Relaxed structures from a DFT study of these cases:
- W(CO)6 adsorbed on a full inhibitor layer of (dimethylamino)trimethylsilane (bound by SiMe3(NMe2) + H* → SiC3H9* + C2H7N; 2.7 per nm²) on amorphous Al2O3 with 7.2 OH per nm²
- the reaction W(CO)6 → W(CO)5* + CO at a full inhibitor layer of (dimethylamino)trimethylsilane (bound by SiMe3(NMe2) + H* → SiC3H9* + C2H7N; 2.7 per nm²) on amorphous Al2O3 with 7.2 OH per nm²
- W(CO)6 adsorbed on a full inhibitor layer of (dimethylamino)trimethylsilane (bound by SiMe3(NMe2) + H* → SiC3H9* + C2H7N; 2.7 per nm²), less one molecule per cell, on amorphous Al2O3 with 7.2 OH per nm²
- the reaction W(CO)6 → W(CO)5* + CO at a full inhibitor layer of (dimethylamino)trimethylsilane (bound by SiMe3(NMe2) + H* → SiC3H9* + C2H7N; 2.7 per nm²), less one molecule per cell, on amorphous Al2O3 with 7.2 OH per nm²

They can include metastable forms and reference structures, such as a clean host or a free molecule. Learned potentials proposed many of the starting structures, and made any amorphous part.

A slab (Al36C14H38O66Si3W), relaxed in r2SCAN+rVV10 with the first 52 atoms held:
158
Lattice="10.3634 0 0 -0.0736 10.699 0 0 0 32.5" pbc="T T F"
H 0.559 4.656 6
H 9.607 0.713 6.199
H 5.632 10.403 6.731
O 0.467 5.129 6.829
O 9.748 10.666 6.761
H 9.216 6.821 7.071
O 5.081 10.394 7.52
H 5.85 3.325 7.611
H 1.074 0.032 7.696
O 8.667 6.339 7.703
O 9.895 2.857 7.856
O 7.309 9.059 7.923
O 7.394 1.112 8.008
O 5.21 2.731 8.013
O 2.407 3.369 8.13
Al 9.449 4.684 8.081
Al 1.776 5.05 8.104
O 2.843 6.349 8.106
Al 8.641 10.293 8.097
O 1.708 0.529 8.281
Al 1.059 2.227 8.485
Al 5.694 1.061 8.626
O 7.882 4.029 8.639
O 9.609 8.793 8.656
Al 8.473 2.212 8.85
Al 5.698 9.097 8.78
Al 8.071 7.672 8.858
O 3.776 9.044 9.201
Al 3.864 3.176 9.336
O 0.419 4.942 9.326
O 9.387 0.712 9.424
Al 3.141 7.388 9.432
O 4.031 1.361 9.509
O 6.329 7.542 9.528
Al 2.936 10.63 9.5
O 5.972 10.427 9.972
Al 6.879 4.149 10.114
O 0.801 2.328 10.245
O 5.134 4.168 10.174
Al 10.305 8.272 10.16
O 1.593 7.613 10.329
O 9.011 7.104 10.36
O 7.605 2.534 10.503
O 2.728 4.054 10.619
Al 0.226 0.58 10.739
O 4.096 6.629 10.674
Al 0.954 4.024 10.781
O 1.936 10.629 10.955
O 7.274 5.504 11.122
Al 5.875 6.843 11.183
O 9.971 9.604 11.252
Al 4.009 4.947 11.604
Al 5.889 10.119 11.641
Al 8.898 5.927 11.695
O 10.042 4.534 11.931
Al 8.03 1.809 12.076
Al 1.994 7.269 12.085
O 9.743 1.305 12.238
O 6.373 8.445 12.187
O 4.39 10.513 12.511
O 6.888 0.565 12.561
O 2.49 5.648 12.582
O 5.223 5.973 12.617
O 0.26 7.396 12.643
O 4.538 3.547 12.717
Al 2.546 10.396 12.702
Al 10.103 9.106 12.897
O 2.701 8.544 13.086
O 7.692 3.143 13.158
O 2.337 1.413 13.374
O 8.603 5.889 13.505
O 0.854 10.23 13.56
Al 6.047 3.334 13.725
Al 0.36 1.192 13.776
Al 3.548 2.569 13.796
Al 9.611 4.289 13.788
Al 7.07 8.492 13.866
O 8.816 8.6 13.944
Al 5.36 0.213 14.045
O 0.362 2.927 14.235
Al 2.271 5.394 14.323
Al 5.119 6.152 14.319
O 5.119 1.906 14.443
Al 9.95 6.984 14.427
O 0.541 5.449 14.503
H 1.224 3.262 14.579
O 2.813 3.799 14.838
O 6.49 7.134 14.797
O 6.641 9.983 14.759
O 6.043 4.704 14.855
O 3.491 6.611 14.899
O 3.904 9.956 14.938
Al 2.788 8.362 14.995
O 9.384 1.019 15.063
Al 7.625 5.609 15.097
O 0.942 7.996 15.146
O 8.625 4.093 15.357
Al 8.043 10.617 15.694
O 8.849 6.711 15.899
H 3.855 10.158 15.886
Al 8.941 2.525 16.114
H 0.824 8.224 16.082
H 8.547 7.561 16.276
O 7.479 1.47 16.412
O 1.361 0.789 16.626
C 1.81 1.828 16.837
O 2.71 8.626 16.755
O 8.441 9.373 16.814
H 6.762 1.532 17.05
W 3.031 3.434 17.114
H 5.448 7.554 17.146
C 4.337 1.959 17.187
C 1.615 4.952 17.3
H 5.688 9.283 17.305
O 5.032 1.044 17.381
C 4.625 4.649 17.389
O 0.895 5.822 17.46
O 9.679 2.757 17.645
O 5.606 5.197 17.645
C 5.272 8.406 17.802
Si 3.47 8.574 18.199
H 0.616 8.502 18.289
H 9.043 6.686 18.419
H 7.305 6.913 18.449
Si 8.622 9.087 18.435
H 0.465 10.234 18.562
H 2.852 0.251 18.709
H 5.835 8.239 18.717
C 8.244 7.303 18.828
C 0.057 9.265 18.836
H 3.283 6.164 18.911
H 6.995 2.495 19.137
C 3.047 3.213 19.066
H 7.947 0.605 19.194
H 6.514 10.194 19.208
Si 9.486 3.004 19.26
H 7.34 4.215 19.322
C 3.015 7.14 19.313
C 3.195 10.107 19.256
C 7.577 10.281 19.417
H 9.961 5.47 19.522
C 7.655 3.214 19.627
H 1.96 7.115 19.586
H 4.139 10.441 19.694
H 0.962 1.501 19.948
H 8.247 7.168 19.914
H 0.25 9.103 19.9
H 1.005 4.514 19.987
C 10.28 4.539 19.976
H 2.513 9.893 20.08
O 3.112 3.08 20.209
H 3.586 7.27 20.24
H 9.8 0.682 20.25
C 10.291 1.648 20.267
H 7.721 10.136 20.491
H 7.466 3.131 20.701
H 9.959 4.563 21.023
H 10.333 1.983 21.307

A slab (Al36C12H30O67Si2W), relaxed in r2SCAN+rVV10 with the first 52 atoms held:
148
Lattice="10.3634 0 0 -0.0736 10.699 0 0 0 30" pbc="T T F"
H 0.559 4.656 6
H 9.607 0.713 6.199
H 5.632 10.403 6.731
O 0.467 5.129 6.829
O 9.748 10.666 6.761
H 9.216 6.821 7.071
O 5.081 10.394 7.52
H 5.85 3.325 7.611
H 1.074 0.032 7.696
O 8.667 6.339 7.703
O 9.895 2.857 7.856
O 7.309 9.059 7.923
O 7.394 1.112 8.008
O 5.21 2.731 8.013
O 2.407 3.369 8.13
Al 9.449 4.684 8.081
Al 1.776 5.05 8.104
O 2.843 6.349 8.106
Al 8.641 10.293 8.097
O 1.708 0.529 8.281
Al 1.059 2.227 8.485
Al 5.694 1.061 8.626
O 7.882 4.029 8.639
O 9.609 8.793 8.656
Al 8.473 2.212 8.85
Al 5.698 9.097 8.78
Al 8.071 7.672 8.858
O 3.776 9.044 9.201
Al 3.864 3.176 9.336
O 0.419 4.942 9.326
O 9.387 0.712 9.424
Al 3.141 7.388 9.432
O 4.031 1.361 9.509
O 6.329 7.542 9.528
Al 2.936 10.63 9.5
O 5.972 10.427 9.972
Al 6.879 4.149 10.114
O 0.801 2.328 10.245
O 5.134 4.168 10.174
Al 10.305 8.272 10.16
O 1.593 7.613 10.329
O 9.011 7.104 10.36
O 7.605 2.534 10.503
O 2.728 4.054 10.619
Al 0.226 0.58 10.739
O 4.096 6.629 10.674
Al 0.954 4.024 10.781
O 1.936 10.629 10.955
O 7.274 5.504 11.122
Al 5.875 6.843 11.183
O 9.971 9.604 11.252
Al 4.009 4.947 11.604
Al 5.876 10.124 11.642
Al 8.892 5.923 11.7
O 10.068 4.549 11.956
Al 8.008 1.817 12.092
Al 1.999 7.278 12.081
O 9.73 1.31 12.216
O 6.368 8.454 12.192
O 4.378 10.549 12.506
O 6.869 0.56 12.577
O 2.477 5.649 12.565
O 5.237 5.972 12.617
O 0.292 7.443 12.674
Al 2.545 10.399 12.687
O 4.489 3.6 12.809
Al 10.1 9.143 12.901
O 2.755 8.531 13.071
O 7.604 3.122 13.171
O 2.298 1.439 13.31
O 8.63 5.939 13.501
O 0.893 10.235 13.528
Al 0.374 1.218 13.74
Al 3.506 2.547 13.8
Al 6.013 3.34 13.807
Al 9.704 4.345 13.83
Al 7.077 8.52 13.87
Al 5.362 0.233 14.043
O 8.828 8.617 13.96
Al 2.262 5.389 14.298
Al 5.145 6.152 14.32
O 0.215 2.886 14.388
Al 9.969 7.053 14.443
O 5.057 1.912 14.501
O 0.561 5.525 14.54
O 2.581 3.709 14.808
O 6.502 7.154 14.798
O 6.628 9.996 14.778
H 1.62 3.336 14.852
O 6.038 4.726 14.927
O 3.502 6.541 14.872
Al 2.865 8.337 14.941
O 3.898 9.978 14.919
O 9.451 0.829 14.993
Al 7.652 5.637 15.081
O 1.005 8.05 15.195
O 8.644 4.171 15.337
Al 8.027 10.663 15.706
Al 9.235 2.526 15.792
O 8.864 6.77 15.925
H 3.989 10.033 15.884
H 0.845 8.336 16.104
O 7.609 1.627 16.254
H 8.549 7.626 16.277
O 3.11 8.504 16.704
H 6.935 1.89 16.88
O 8.386 9.444 16.876
H 0.913 5.543 17.106
H 3.094 7.687 17.205
O 1.415 0.261 17.341
O 10.051 2.655 17.308
O 5.425 0.258 17.446
H 2.132 4.427 17.748
H 8.38 5.358 17.866
C 1.216 4.975 17.991
C 2.06 0.214 18.281
C 4.735 0.168 18.365
H 9.961 7.315 18.427
H 5.957 8.515 18.415
Si 10.208 3.786 18.462
Si 8.35 9.194 18.501
H 7.005 7.111 18.563
C 8.602 4.718 18.72
H 1.449 5.68 18.792
H 0.436 8.834 18.756
H 7.772 4.018 18.86
C 6.858 8.139 18.903
H 9.158 0.789 19.008
C 9.897 8.259 18.974
H 7.424 0.651 19.281
C 8.378 0.13 19.398
H 8.646 5.352 19.609
O 3.247 7.586 19.677
C 3.255 8.728 19.718
W 3.385 0.073 19.851
H 0.949 2.161 19.985
H 9.908 8.018 20.041
H 6.671 8.096 19.98
C 3.534 2.109 20.055
C 0.241 2.981 20.106
O 3.671 3.237 20.169
H 8.475 10.696 20.47
H 9.706 2.568 20.569
H 0.678 3.7 20.803
C 1.771 10.681 21.223
C 4.773 10.558 21.268
O 5.618 10.421 22.025
O 0.898 10.608 21.954

A slab (Al36C12H30O67Si2W), relaxed in r2SCAN+rVV10 with the first 52 atoms held:
148
Lattice="10.3634 0 0 -0.0736 10.699 0 0 0 30" pbc="T T F"
H 0.559 4.656 6
H 9.607 0.713 6.199
H 5.632 10.403 6.731
O 0.467 5.129 6.829
O 9.748 10.666 6.761
H 9.216 6.821 7.071
O 5.081 10.394 7.52
H 5.85 3.325 7.611
H 1.074 0.032 7.696
O 8.667 6.339 7.703
O 9.895 2.857 7.856
O 7.309 9.059 7.923
O 7.394 1.112 8.008
O 5.21 2.731 8.013
O 2.407 3.369 8.13
Al 9.449 4.684 8.081
Al 1.776 5.05 8.104
O 2.843 6.349 8.106
Al 8.641 10.293 8.097
O 1.708 0.529 8.281
Al 1.059 2.227 8.485
Al 5.694 1.061 8.626
O 7.882 4.029 8.639
O 9.609 8.793 8.656
Al 8.473 2.212 8.85
Al 5.698 9.097 8.78
Al 8.071 7.672 8.858
O 3.776 9.044 9.201
Al 3.864 3.176 9.336
O 0.419 4.942 9.326
O 9.387 0.712 9.424
Al 3.141 7.388 9.432
O 4.031 1.361 9.509
O 6.329 7.542 9.528
Al 2.936 10.63 9.5
O 5.972 10.427 9.972
Al 6.879 4.149 10.114
O 0.801 2.328 10.245
O 5.134 4.168 10.174
Al 10.305 8.272 10.16
O 1.593 7.613 10.329
O 9.011 7.104 10.36
O 7.605 2.534 10.503
O 2.728 4.054 10.619
Al 0.226 0.58 10.739
O 4.096 6.629 10.674
Al 0.954 4.024 10.781
O 1.936 10.629 10.955
O 7.274 5.504 11.122
Al 5.875 6.843 11.183
O 9.971 9.604 11.252
Al 4.009 4.947 11.604
Al 5.887 10.116 11.638
Al 8.89 5.93 11.715
O 10.065 4.552 11.959
Al 8.012 1.817 12.089
Al 1.993 7.275 12.077
O 9.731 1.311 12.208
O 6.373 8.447 12.197
O 4.385 10.548 12.478
O 6.872 0.558 12.581
O 2.478 5.651 12.565
O 5.236 5.977 12.62
O 0.281 7.436 12.668
Al 2.554 10.399 12.69
O 4.496 3.597 12.794
Al 10.101 9.142 12.902
O 2.754 8.528 13.06
O 7.624 3.119 13.18
O 2.296 1.447 13.295
O 8.619 5.931 13.528
O 0.895 10.237 13.529
Al 0.377 1.223 13.723
Al 3.511 2.549 13.787
Al 6.02 3.346 13.791
Al 9.684 4.346 13.836
Al 7.072 8.497 13.877
Al 5.363 0.24 14.016
O 8.822 8.626 13.964
Al 2.26 5.397 14.297
Al 5.15 6.148 14.324
O 0.208 2.883 14.385
Al 9.963 7.043 14.443
O 5.067 1.916 14.485
O 0.559 5.518 14.541
H 1.617 3.338 14.825
O 2.579 3.711 14.791
O 6.502 7.145 14.831
O 6.605 9.979 14.776
O 6.029 4.713 14.919
O 3.503 6.55 14.88
Al 2.863 8.35 14.927
O 3.863 10.039 14.862
O 9.432 0.823 14.96
Al 7.645 5.629 15.185
O 1.006 8.046 15.178
O 8.648 4.157 15.368
Al 8.019 10.642 15.667
Al 9.224 2.505 15.771
H 3.846 10.139 15.831
O 8.903 6.782 15.94
H 0.81 8.425 16.045
O 7.581 1.595 16.243
H 8.579 7.627 16.308
O 3.121 8.652 16.652
H 6.89 1.876 16.843
O 8.397 9.453 16.864
H 2.179 4.566 17.227
O 10.058 2.506 17.276
H 0.621 5.399 17.287
H 2.87 8.033 17.334
O 7.01 5.425 17.434
O 4.138 2.752 17.626
C 1.328 4.798 17.87
H 0.874 9.973 17.908
H 0.627 8.236 18.186
C 6.434 5.151 18.391
Si 8.856 9.431 18.441
Si 0.423 3.277 18.492
C 4.405 3.461 18.482
C 0.347 9.24 18.525
H 2.137 1.473 18.648
H 1.679 5.411 18.704
H 8.699 1.168 18.782
H 8.507 7.018 18.868
H 7.011 7.931 19.153
H 7.229 0.3 19.267
C 8.323 0.275 19.285
H 8.886 4.643 19.342
O 3.511 7.327 19.325
C 8.098 7.945 19.275
C 1.52 2.029 19.356
C 4.118 6.37 19.471
H 0.728 9.339 19.544
C 9.573 3.912 19.773
H 0.881 1.304 19.868
W 5.192 4.693 19.923
H 2.175 2.468 20.111
H 8.988 3.101 20.209
H 8.629 0.315 20.334
H 8.316 7.961 20.346
H 10.107 4.409 20.588
C 6.182 3.076 20.708
O 6.674 2.206 21.258
C 3.695 4.345 21.286
C 6.274 5.787 21.277
O 2.839 4.203 22.028
O 6.903 6.35 22.045

A slab (Al36C12H30O67Si2W), relaxed in r2SCAN+rVV10 with the first 52 atoms held:
148
Lattice="10.3634 0 0 -0.0736 10.699 0 0 0 30" pbc="T T F"
H 0.559 4.656 6
H 9.607 0.713 6.199
H 5.632 10.403 6.731
O 0.467 5.129 6.829
O 9.748 10.666 6.761
H 9.216 6.821 7.071
O 5.081 10.394 7.52
H 5.85 3.325 7.611
H 1.074 0.032 7.696
O 8.667 6.339 7.703
O 9.895 2.857 7.856
O 7.309 9.059 7.923
O 7.394 1.112 8.008
O 5.21 2.731 8.013
O 2.407 3.369 8.13
Al 9.449 4.684 8.081
Al 1.776 5.05 8.104
O 2.843 6.349 8.106
Al 8.641 10.293 8.097
O 1.708 0.529 8.281
Al 1.059 2.227 8.485
Al 5.694 1.061 8.626
O 7.882 4.029 8.639
O 9.609 8.793 8.656
Al 8.473 2.212 8.85
Al 5.698 9.097 8.78
Al 8.071 7.672 8.858
O 3.776 9.044 9.201
Al 3.864 3.176 9.336
O 0.419 4.942 9.326
O 9.387 0.712 9.424
Al 3.141 7.388 9.432
O 4.031 1.361 9.509
O 6.329 7.542 9.528
Al 2.936 10.63 9.5
O 5.972 10.427 9.972
Al 6.879 4.149 10.114
O 0.801 2.328 10.245
O 5.134 4.168 10.174
Al 10.305 8.272 10.16
O 1.593 7.613 10.329
O 9.011 7.104 10.36
O 7.605 2.534 10.503
O 2.728 4.054 10.619
Al 0.226 0.58 10.739
O 4.096 6.629 10.674
Al 0.954 4.024 10.781
O 1.936 10.629 10.955
O 7.274 5.504 11.122
Al 5.875 6.843 11.183
O 9.971 9.604 11.252
Al 4.009 4.947 11.604
Al 5.876 10.124 11.642
Al 8.893 5.923 11.7
O 10.068 4.549 11.956
Al 8.008 1.817 12.092
Al 1.999 7.278 12.081
O 9.73 1.309 12.217
O 6.368 8.455 12.192
O 4.378 10.549 12.506
O 6.868 0.561 12.577
O 2.478 5.649 12.565
O 5.237 5.972 12.617
O 0.292 7.443 12.673
Al 2.545 10.399 12.686
O 4.489 3.6 12.809
Al 10.1 9.143 12.901
O 2.755 8.531 13.071
O 7.605 3.122 13.171
O 2.298 1.438 13.311
O 8.63 5.938 13.501
O 0.893 10.235 13.528
Al 0.374 1.218 13.741
Al 3.506 2.547 13.8
Al 6.013 3.34 13.807
Al 9.704 4.345 13.829
Al 7.077 8.521 13.87
Al 5.363 0.234 14.043
O 8.828 8.617 13.96
Al 2.262 5.389 14.298
Al 5.145 6.153 14.32
O 0.215 2.886 14.387
Al 9.969 7.053 14.443
O 5.058 1.912 14.502
O 0.561 5.524 14.539
O 2.582 3.709 14.809
O 6.502 7.154 14.798
O 6.63 9.998 14.777
H 1.623 3.336 14.854
O 6.038 4.726 14.927
O 3.502 6.542 14.873
Al 2.864 8.337 14.941
O 3.901 9.976 14.919
O 9.453 0.829 14.995
Al 7.652 5.637 15.081
O 1.005 8.049 15.195
O 8.645 4.171 15.337
Al 8.028 10.663 15.708
Al 9.238 2.527 15.792
O 8.864 6.77 15.925
H 3.992 10.03 15.885
H 0.847 8.329 16.106
O 7.613 1.628 16.258
H 8.548 7.626 16.276
O 3.106 8.506 16.705
H 6.942 1.891 16.887
O 8.384 9.442 16.875
H 0.928 5.544 17.095
H 3.09 7.689 17.207
O 10.057 2.659 17.306
O 5.448 0.239 17.447
O 1.438 0.29 17.351
H 2.147 4.426 17.734
H 8.393 5.359 17.87
C 1.233 4.975 17.979
C 2.084 0.232 18.289
C 4.759 0.159 18.367
H 9.985 7.314 18.404
Si 10.225 3.789 18.458
H 5.985 8.521 18.48
Si 8.38 9.196 18.501
H 7.034 7.114 18.585
C 8.622 4.724 18.726
H 0.472 8.834 18.694
H 1.471 5.681 18.779
H 7.794 4.025 18.876
C 6.899 8.14 18.938
C 9.938 8.263 18.943
H 9.17 0.807 18.973
H 7.45 0.637 19.312
C 8.417 0.134 19.394
H 8.673 5.363 19.612
O 3.251 7.591 19.689
C 3.266 8.732 19.729
W 3.412 0.077 19.856
H 0.998 2.184 19.98
H 9.978 8.033 20.012
H 6.744 8.089 20.019
C 3.575 2.111 20.063
C 0.27 2.987 20.1
O 3.717 3.239 20.18
H 8.63 0.008 20.459
H 9.743 2.553 20.56
H 0.689 3.715 20.8
C 1.88 0.004 21.24
C 4.804 10.556 21.268
O 5.652 10.416 22.022
O 0.94 10.642 21.979

A slab (Al36C6H30O61Si2), relaxed in r2SCAN+rVV10 with the first 52 atoms held:
135
Lattice="10.3634 0 0 -0.0736 10.699 0 0 0 27.5" pbc="T T F"
H 0.559 4.656 6
H 9.607 0.713 6.199
H 5.632 10.403 6.731
O 0.467 5.129 6.829
O 9.748 10.666 6.761
H 9.216 6.821 7.071
O 5.081 10.394 7.52
H 5.85 3.325 7.611
H 1.074 0.032 7.696
O 8.667 6.339 7.703
O 9.895 2.857 7.856
O 7.309 9.059 7.923
O 7.394 1.112 8.008
O 5.21 2.731 8.013
O 2.407 3.369 8.13
Al 9.449 4.684 8.081
Al 1.776 5.05 8.104
O 2.843 6.349 8.106
Al 8.641 10.293 8.097
O 1.708 0.529 8.281
Al 1.059 2.227 8.485
Al 5.694 1.061 8.626
O 7.882 4.029 8.639
O 9.609 8.793 8.656
Al 8.473 2.212 8.85
Al 5.698 9.097 8.78
Al 8.071 7.672 8.858
O 3.776 9.044 9.201
Al 3.864 3.176 9.336
O 0.419 4.942 9.326
O 9.387 0.712 9.424
Al 3.141 7.388 9.432
O 4.031 1.361 9.509
O 6.329 7.542 9.528
Al 2.936 10.63 9.5
O 5.972 10.427 9.972
Al 6.879 4.149 10.114
O 0.801 2.328 10.245
O 5.134 4.168 10.174
Al 10.305 8.272 10.16
O 1.593 7.613 10.329
O 9.011 7.104 10.36
O 7.605 2.534 10.503
O 2.728 4.054 10.619
Al 0.226 0.58 10.739
O 4.096 6.629 10.674
Al 0.954 4.024 10.781
O 1.936 10.629 10.955
O 7.274 5.504 11.122
Al 5.875 6.843 11.183
O 9.971 9.604 11.252
Al 4.009 4.947 11.604
Al 5.879 10.122 11.641
Al 8.893 5.927 11.702
O 10.065 4.551 11.953
Al 8.007 1.817 12.091
Al 1.993 7.276 12.082
O 9.727 1.312 12.203
O 6.369 8.455 12.198
O 4.38 10.544 12.5
O 6.87 0.558 12.58
O 2.479 5.65 12.568
O 5.236 5.975 12.621
O 0.28 7.435 12.668
Al 2.546 10.395 12.687
O 4.495 3.598 12.803
Al 10.098 9.138 12.902
O 2.746 8.53 13.072
O 7.607 3.121 13.176
O 2.298 1.438 13.297
O 8.624 5.928 13.508
O 0.889 10.236 13.526
Al 0.375 1.222 13.716
Al 3.507 2.546 13.788
Al 6.013 3.342 13.807
Al 9.699 4.342 13.824
Al 7.072 8.522 13.878
Al 5.357 0.234 14.039
O 8.823 8.612 13.963
Al 2.26 5.395 14.303
Al 5.142 6.158 14.324
O 0.22 2.886 14.36
Al 9.957 7.045 14.448
O 5.058 1.913 14.497
O 0.556 5.522 14.535
H 1.621 3.336 14.833
O 2.581 3.709 14.792
O 6.502 7.154 14.806
O 6.622 10.004 14.791
O 9.426 0.836 14.949
O 6.036 4.726 14.928
O 3.498 6.553 14.88
Al 2.85 8.344 14.946
O 3.886 10 14.908
Al 7.652 5.624 15.091
O 0.987 8.045 15.188
O 8.65 4.154 15.353
Al 8.036 10.662 15.701
Al 9.269 2.514 15.78
O 8.86 6.751 15.941
H 3.902 10.08 15.878
H 0.814 8.38 16.078
O 7.643 1.611 16.328
H 8.538 7.603 16.293
O 3.059 8.603 16.692
O 8.407 9.443 16.859
H 7.091 1.865 17.067
H 0.946 5.513 17.055
O 10.224 2.557 17.212
H 2.915 7.883 17.306
H 2.371 4.5 17.375
C 1.456 4.909 17.811
H 8.652 4.948 18.349
H 0.103 7.674 18.298
Si 0.308 3.551 18.415
H 0.701 9.341 18.433
Si 8.581 9.256 18.485
H 1.742 5.565 18.638
H 7.497 7.025 18.582
H 6.314 8.318 18.801
C -0.051 8.635 18.8
H 8.972 0.975 18.899
C 9.153 4.377 19.136
C 7.328 7.996 19.053
C 8.355 0.189 19.341
H 7.305 0.487 19.261
H 2.066 2.048 19.295
H 8.444 3.645 19.531
C 1.199 2.557 19.724
H 9.397 5.074 19.942
H 0.139 8.475 19.864
H 7.371 7.841 20.134
H 0.551 1.793 20.158
H 8.591 0.13 20.406
H 1.555 3.194 20.537

A slab (Al36C12H30O67Si2W), relaxed in r2SCAN+rVV10 with the first 52 atoms held:
148
Lattice="10.3634 0 0 -0.0736 10.699 0 0 0 30" pbc="T T F"
H 0.559 4.656 6
H 9.607 0.713 6.199
H 5.632 10.403 6.731
O 0.467 5.129 6.829
O 9.748 10.666 6.761
H 9.216 6.821 7.071
O 5.081 10.394 7.52
H 5.85 3.325 7.611
H 1.074 0.032 7.696
O 8.667 6.339 7.703
O 9.895 2.857 7.856
O 7.309 9.059 7.923
O 7.394 1.112 8.008
O 5.21 2.731 8.013
O 2.407 3.369 8.13
Al 9.449 4.684 8.081
Al 1.776 5.05 8.104
O 2.843 6.349 8.106
Al 8.641 10.293 8.097
O 1.708 0.529 8.281
Al 1.059 2.227 8.485
Al 5.694 1.061 8.626
O 7.882 4.029 8.639
O 9.609 8.793 8.656
Al 8.473 2.212 8.85
Al 5.698 9.097 8.78
Al 8.071 7.672 8.858
O 3.776 9.044 9.201
Al 3.864 3.176 9.336
O 0.419 4.942 9.326
O 9.387 0.712 9.424
Al 3.141 7.388 9.432
O 4.031 1.361 9.509
O 6.329 7.542 9.528
Al 2.936 10.63 9.5
O 5.972 10.427 9.972
Al 6.879 4.149 10.114
O 0.801 2.328 10.245
O 5.134 4.168 10.174
Al 10.305 8.272 10.16
O 1.593 7.613 10.329
O 9.011 7.104 10.36
O 7.605 2.534 10.503
O 2.728 4.054 10.619
Al 0.226 0.58 10.739
O 4.096 6.629 10.674
Al 0.954 4.024 10.781
O 1.936 10.629 10.955
O 7.274 5.504 11.122
Al 5.875 6.843 11.183
O 9.971 9.604 11.252
Al 4.009 4.947 11.604
Al 5.877 10.125 11.648
Al 8.885 5.933 11.718
O 10.06 4.558 11.954
Al 8.013 1.819 12.095
Al 1.999 7.277 12.078
O 9.73 1.307 12.206
O 6.374 8.459 12.194
O 2.473 5.643 12.544
O 6.865 0.564 12.589
O 5.237 5.962 12.601
O 4.384 10.519 12.559
O 0.292 7.449 12.663
Al 2.54 10.389 12.691
O 4.504 3.586 12.809
Al 10.106 9.147 12.895
O 2.763 8.522 13.085
O 7.633 3.114 13.197
O 2.31 1.427 13.317
O 8.621 5.95 13.529
O 0.892 10.242 13.53
Al 0.374 1.236 13.723
Al 3.516 2.54 13.802
Al 6.031 3.337 13.815
Al 9.659 4.375 13.841
Al 7.092 8.516 13.87
O 8.838 8.638 13.959
Al 5.382 0.22 14.07
Al 2.257 5.365 14.269
Al 5.166 6.134 14.297
O 0.202 2.911 14.353
Al 9.96 7.057 14.43
O 5.06 1.895 14.516
O 0.568 5.546 14.527
H 1.599 3.33 14.819
O 2.568 3.696 14.784
O 3.508 6.515 14.83
O 6.49 7.166 14.784
O 6.644 9.992 14.811
O 6.033 4.715 14.921
O 9.46 0.847 14.97
Al 2.882 8.276 14.951
O 3.881 9.892 15.029
O 1.017 8.088 15.2
Al 7.625 5.663 15.279
O 8.652 4.195 15.395
Al 8.056 10.68 15.715
Al 9.264 2.545 15.791
O 8.927 6.821 15.926
H 0.698 8.708 15.869
H 3.874 10.145 15.962
O 7.659 1.639 16.296
H 8.652 7.651 16.361
O 3.061 8.134 16.812
O 8.522 9.501 16.893
H 7.061 1.881 17.004
H 0.587 5.59 16.992
H 2.389 7.487 17.063
O 10.212 2.605 17.226
O 6.764 6.022 17.246
H 0.76 0.413 17.25
H 2.143 4.782 17.323
C 4.455 2.979 17.491
C 5.948 6.796 17.588
H 1.401 9.51 17.603
O 5.733 0.092 17.664
C 1.19 5.098 17.759
O 5.488 3.203 17.886
C 5.291 9.725 17.916
C 0.714 10.282 17.961
Si 9.357 9.639 18.319
Si 0.244 3.616 18.436
H 9.97 7.241 18.397
W 4.575 7.924 18.478
H 8.424 4.784 18.599
H 1.391 5.81 18.564
H 1.155 10.679 18.878
H 8.483 1.113 19.031
C 9.48 7.944 19.073
H 2.206 2.307 19.219
C 3.942 6.131 19.237
C 9.072 4.247 19.295
H 8.503 7.528 19.324
C 8.559 0.116 19.472
C 1.313 2.73 19.685
H 8.494 3.426 19.729
H 7.483 10.47 19.732
O 3.74 5.14 19.775
C 3.24 8.83 19.781
C 5.8 7.96 20.02
H 10.063 7.98 19.999
H 9.322 4.936 20.106
H 0.764 1.916 20.163
H 9.121 0.213 20.405
H 1.641 3.415 20.47
O 2.605 9.256 20.63
O 6.503 7.992 20.934
